Relaxed structures: R-3c LaAlO3(01-12) on Fm-3m BaF2(111)

3 cells of LaAlO3(01-12) on 5 of BaF2(111), with [2-201] along [1-21]; the film is strained by −0.3% and −4.0% in the plane and +1.9% along its normal. The learned potential PET-MAD placed the film on the substrate, for up to three pairs of terminations. DFT then relaxed up to 6 Å on each side of the interface, with the rest of the substrate held and the rest of the film rigid, and the same atoms of each slab alone.

The interface (30 Al, 30 Ba, 60 F, 30 La and 90 O atoms), relaxed in r2SCAN+rVV10:
240
Lattice="0 7.5386 0 -10.881 -3.7693 0 0 0 53.76" pbc="T T F"
F -8.704 -0.002 6.696
F -4.352 -0.002 6.696
F -6.528 3.768 6.696
F -2.176 3.768 6.696
F 0 7.537 6.696
Ba -8.708 -2.518 7.521
Ba -6.532 1.251 7.521
Ba -2.179 1.251 7.521
Ba -4.355 5.02 7.521
Ba -0.003 5.02 7.521
F -6.529 -1.26 8.429
F -8.706 2.509 8.429
F -4.353 2.509 8.429
F -0.001 2.509 8.429
F -2.177 6.278 8.429
F -8.704 -2.511 10.166
F -6.528 1.258 10.166
F -2.175 1.258 10.166
F -4.352 5.028 10.166
F 0.001 5.027 10.166
Ba -6.533 -1.257 11.075
Ba -8.709 2.512 11.075
Ba -4.357 2.512 11.075
Ba -0.004 2.512 11.075
Ba -2.181 6.282 11.075
F -8.705 0 11.976
F -4.352 0 11.976
F 0 0 11.976
F -6.529 3.769 11.976
F -2.176 3.769 11.976
F -6.529 -1.256 13.753
F -8.705 2.513 13.753
F -4.352 2.513 13.753
F 0 2.513 13.753
F -2.176 6.282 13.753
Ba -8.705 0 14.642
Ba -4.352 0 14.642
Ba 0 0 14.642
Ba -6.529 3.769 14.642
Ba -2.176 3.769 14.642
F -8.705 -2.513 15.53
F -6.529 1.256 15.53
F -2.176 1.256 15.53
F -4.352 5.026 15.53
F 0 5.026 15.53
F -8.705 0 17.307
F -4.352 0 17.307
F 0 0 17.307
F -6.529 3.769 17.307
F -2.176 3.769 17.307
Ba -8.705 -2.513 18.195
Ba -6.529 1.256 18.195
Ba -2.176 1.256 18.195
Ba -4.352 5.026 18.195
Ba 0 5.026 18.195
F -6.529 -1.256 19.084
F -8.705 2.513 19.084
F -4.352 2.513 19.084
F 0 2.513 19.084
F -2.176 6.282 19.084
F -8.705 -2.513 20.861
F -6.529 1.256 20.861
F -2.176 1.256 20.861
F -4.352 5.026 20.861
F 0 5.026 20.861
Ba -0.017 2.464 21.701
Ba -6.491 -1.296 21.757
Ba -8.706 2.491 21.757
Ba -2.24 6.216 21.786
Ba -4.25 2.66 21.858
F -4.357 0.154 22.461
F -1.999 3.776 22.492
F -6.581 3.696 22.64
F -8.786 -0.04 22.668
F -0.162 0.006 22.946
F -4.391 5.214 23.647
F -8.71 2.519 24.412
F -6.805 -1.255 24.489
F -3.965 2.302 24.7
Ba -4.515 -0.121 24.961
Ba -5.98 3.93 25.223
Ba -8.658 0.155 25.318
Ba -10.761 3.428 25.631
F -10.57 -1.582 25.718
F -2.33 6.278 25.653
F -6.461 1.428 25.773
F -8.43 4.01 27.097
F -4.561 0.2 27.626
Ba -2.791 2.209 27.618
O -4.829 3.872 27.679
O -1.062 0.155 27.827
F -0.887 4.1 27.801
O -8.404 0.183 27.866
La -2.732 5.94 28.104
La -9.952 -1.625 28.182
La -6.623 2.051 28.161
Al -4.706 4.024 29.603
O -2.833 4.028 29.596
Al -0.981 0.22 29.735
O -1.038 2.135 29.709
O -10.047 -3.447 29.763
Al -8.287 0.22 29.787
O -2.856 0.186 29.801
O -6.458 0.315 29.766
O -8.305 2.135 29.85
O -4.643 2.07 29.753
O -4.621 5.888 29.764
O -8.265 -1.698 29.927
Al -4.678 0.189 29.884
O -6.512 3.898 29.864
Al -1.019 4 29.877
O -1.06 5.859 29.926
O -10.105 0.122 29.99
Al -8.295 3.978 30.028
La -6.463 -1.676 31.685
O -4.72 0.171 31.748
O -0.962 0.294 31.711
La -10.114 2.081 31.701
La -2.87 2.1 31.677
O -1.169 3.91 31.747
O -4.563 4.013 31.705
La -10.111 -1.656 31.804
O -8.176 0.26 31.75
La -6.46 2.105 31.781
O -8.358 3.928 31.82
La -2.859 5.869 31.762
O -10.104 0.332 33.546
O -8.395 -1.67 33.626
O -2.842 0.332 33.562
O -4.761 2.096 33.61
O -6.46 4.104 33.567
O -1.14 5.866 33.592
Al -8.281 0.207 33.667
Al -4.65 0.215 33.687
Al -1.033 0.208 33.662
Al -8.276 3.986 33.697
Al -4.654 3.975 33.667
Al -1.036 3.983 33.678
O -6.468 0.099 33.773
O -8.178 2.095 33.754
O -0.924 2.095 33.754
O -10.095 3.869 33.773
O -2.841 3.869 33.773
O -4.551 5.864 33.754
La -10.094 -1.692 35.605
La -6.458 -1.669 35.589
O -8.368 0.125 35.596
O -1.114 0.125 35.596
O -4.56 0.285 35.596
La -10.085 2.1 35.589
La -6.467 2.077 35.605
La -2.831 2.1 35.589
O -4.741 3.895 35.596
O -8.187 4.054 35.596
O -0.933 4.054 35.596
La -2.84 5.847 35.605
O -10.086 -3.46 37.419
O -6.459 0.31 37.419
O -8.375 2.085 37.44
O -1.121 2.085 37.44
O -2.832 4.079 37.419
O -4.748 5.854 37.44
Al -8.274 0.202 37.522
Al -4.647 0.202 37.522
Al -1.02 0.202 37.522
Al -8.274 3.971 37.522
Al -4.647 3.971 37.522
Al -1.02 3.971 37.522
O -8.171 -1.681 37.604
O -10.088 0.092 37.624
O -2.834 0.092 37.624
O -4.544 2.088 37.604
O -6.462 3.861 37.624
O -0.917 5.857 37.604
La -10.078 -1.676 39.44
O -4.734 0.118 39.447
O -8.18 0.278 39.447
O -0.926 0.278 39.447
La -6.451 2.093 39.44
O -8.361 3.888 39.447
O -1.107 3.888 39.447
O -4.553 4.047 39.447
La -2.824 5.862 39.44
La -6.46 -1.699 39.455
La -10.087 2.07 39.455
La -2.833 2.07 39.455
O -8.368 -1.692 41.291
O -10.079 0.302 41.27
O -2.825 0.302 41.27
O -4.741 2.078 41.291
O -6.452 4.072 41.27
O -1.114 5.847 41.291
Al -8.267 0.194 41.372
Al -4.64 0.195 41.373
Al -1.013 0.194 41.372
Al -8.267 3.964 41.373
Al -4.64 3.964 41.372
Al -1.013 3.964 41.373
O -6.455 0.085 41.474
O -8.165 2.081 41.455
O -0.91 2.081 41.455
O -10.082 3.854 41.474
O -2.828 3.854 41.474
O -4.537 5.85 41.455
O -4.529 0.275 43.238
O -8.156 4.044 43.238
O -0.902 4.044 43.238
La -10.074 -1.703 43.27
O -8.37 0.116 43.337
O -1.116 0.116 43.337
La -6.447 2.066 43.27
O -4.743 3.885 43.337
La -2.82 5.835 43.27
La -6.432 -1.669 43.36
La -10.059 2.101 43.36
La -2.805 2.101 43.36
Al -4.614 0.208 45.025
Al -8.241 3.978 45.025
Al -0.987 3.978 45.025
O -6.417 0.263 45.132
O -8.256 2.113 45.123
O -1.002 2.113 45.123
O -10.044 4.032 45.132
O -2.79 4.032 45.132
O -4.629 5.883 45.123
O -8.296 -1.744 45.302
O -4.669 2.026 45.302
O -1.042 5.795 45.302
O -10.131 0.089 45.404
Al -8.291 0.15 45.373
O -2.877 0.089 45.404
Al -1.038 0.15 45.373
O -6.504 3.859 45.404
Al -4.664 3.919 45.373
La -10.203 -1.835 46.916
La -6.576 1.934 46.916
La -2.949 5.703 46.916
O -8.041 0.404 47.193
O -0.787 0.404 47.193
O -4.414 4.174 47.193

The strained slab of R-3c LaAlO3(01-12) alone (30 Al, 30 La and 90 O atoms), relaxed in r2SCAN+rVV10:
150
Lattice="0 7.5386 0 -10.881 -3.7693 0 0 0 33.6" pbc="T T F"
O -8.364 0.318 7.113
O -1.111 0.317 7.113
O -4.738 4.087 7.113
La -9.845 -1.239 7.403
La -6.219 2.529 7.403
La -2.592 6.299 7.403
O -9.873 -3.146 8.88
Al -8.097 0.56 8.927
O -6.246 0.624 8.881
Al -0.843 0.56 8.926
Al -4.471 4.329 8.926
O -2.619 4.393 8.881
O -4.444 -1.298 9.006
O -8.071 2.471 9.006
O -0.817 2.471 9.005
O -8.131 -1.385 9.189
O -9.965 0.486 9.195
O -2.711 0.486 9.195
O -4.504 2.385 9.189
O -6.338 4.255 9.196
O -0.877 6.154 9.189
Al -4.512 0.525 9.286
Al -8.139 4.295 9.286
Al -0.885 4.295 9.285
La -6.319 -1.369 10.946
La -9.947 2.401 10.946
La -2.692 2.401 10.946
La -9.935 -1.336 11.045
O -7.995 0.603 10.969
O -0.741 0.604 10.969
La -6.308 2.434 11.044
O -4.368 4.373 10.969
La -2.681 6.203 11.044
O -4.615 0.454 11.072
O -8.243 4.223 11.072
O -0.989 4.223 11.072
O -9.927 0.648 12.811
O -2.673 0.648 12.811
O -6.3 4.418 12.811
O -8.221 -1.352 12.874
Al -8.111 0.529 12.93
Al -0.857 0.529 12.93
O -4.594 2.417 12.874
Al -4.484 4.299 12.93
O -0.967 6.187 12.874
O -9.93 -3.351 13.048
O -4.386 -1.355 13.028
O -6.303 0.418 13.048
Al -4.492 0.531 12.965
O -8.013 2.414 13.028
O -0.759 2.414 13.028
O -2.676 4.187 13.048
Al -8.118 4.3 12.965
Al -0.865 4.3 12.965
La -9.929 -1.373 14.879
La -6.292 -1.35 14.864
O -8.203 0.444 14.871
O -0.949 0.444 14.871
O -4.395 0.604 14.871
La -9.919 2.419 14.864
La -6.302 2.396 14.879
La -2.665 2.419 14.864
O -4.576 4.213 14.871
O -8.022 4.373 14.871
O -0.768 4.373 14.871
La -2.675 6.165 14.879
O -9.92 -3.141 16.694
O -4.583 -1.366 16.715
O -6.293 0.628 16.694
O -8.21 2.404 16.715
O -0.956 2.404 16.715
O -2.666 4.398 16.694
Al -8.108 0.52 16.797
Al -4.481 0.52 16.796
Al -0.854 0.52 16.797
Al -8.108 4.29 16.796
Al -4.481 4.29 16.797
Al -0.854 4.29 16.796
O -8.006 -1.363 16.879
O -9.923 0.411 16.898
O -2.669 0.411 16.898
O -4.379 2.407 16.879
O -6.296 4.18 16.898
O -0.752 6.176 16.879
La -9.912 -1.358 18.714
La -6.295 -1.38 18.73
O -4.569 0.437 18.721
O -8.015 0.597 18.721
O -0.761 0.597 18.721
La -9.922 2.389 18.73
La -6.285 2.412 18.714
La -2.668 2.389 18.73
O -8.196 4.206 18.721
O -0.942 4.206 18.721
O -4.388 4.366 18.721
La -2.658 6.181 18.714
O -9.914 0.621 20.544
O -2.659 0.621 20.544
O -6.286 4.39 20.544
O -8.203 -1.373 20.565
Al -8.101 0.513 20.647
Al -4.474 0.513 20.647
Al -0.847 0.513 20.647
O -4.576 2.396 20.565
Al -8.101 4.282 20.647
Al -4.474 4.282 20.647
Al -0.847 4.283 20.647
O -0.949 6.166 20.565
O -9.916 -3.366 20.749
O -4.372 -1.37 20.73
O -6.289 0.404 20.749
O -7.999 2.399 20.73
O -0.745 2.4 20.73
O -2.662 4.173 20.749
La -9.909 -1.384 22.544
O -4.363 0.594 22.513
La -6.282 2.385 22.544
O -7.99 4.363 22.513
O -0.736 4.363 22.513
La -2.655 6.154 22.544
La -6.266 -1.35 22.635
O -8.204 0.435 22.611
O -0.95 0.435 22.611
La -9.893 2.419 22.635
La -2.639 2.419 22.635
O -4.577 4.204 22.611
Al -4.448 0.527 24.299
Al -8.075 4.296 24.299
Al -0.821 4.296 24.299
O -9.879 -3.188 24.406
O -4.463 -1.337 24.397
O -6.252 0.581 24.406
O -8.09 2.432 24.397
O -0.836 2.432 24.397
O -2.625 4.351 24.406
O -8.13 -1.425 24.577
Al -8.126 0.468 24.648
Al -0.872 0.468 24.648
O -4.503 2.344 24.577
Al -4.499 4.237 24.648
O -0.876 6.114 24.577
O -9.966 0.408 24.679
O -2.712 0.408 24.679
O -6.339 4.177 24.679
La -10.037 -1.516 26.191
La -6.41 2.253 26.191
La -2.783 6.022 26.191
O -7.875 0.723 26.468
O -0.621 0.723 26.468
O -4.248 4.492 26.468
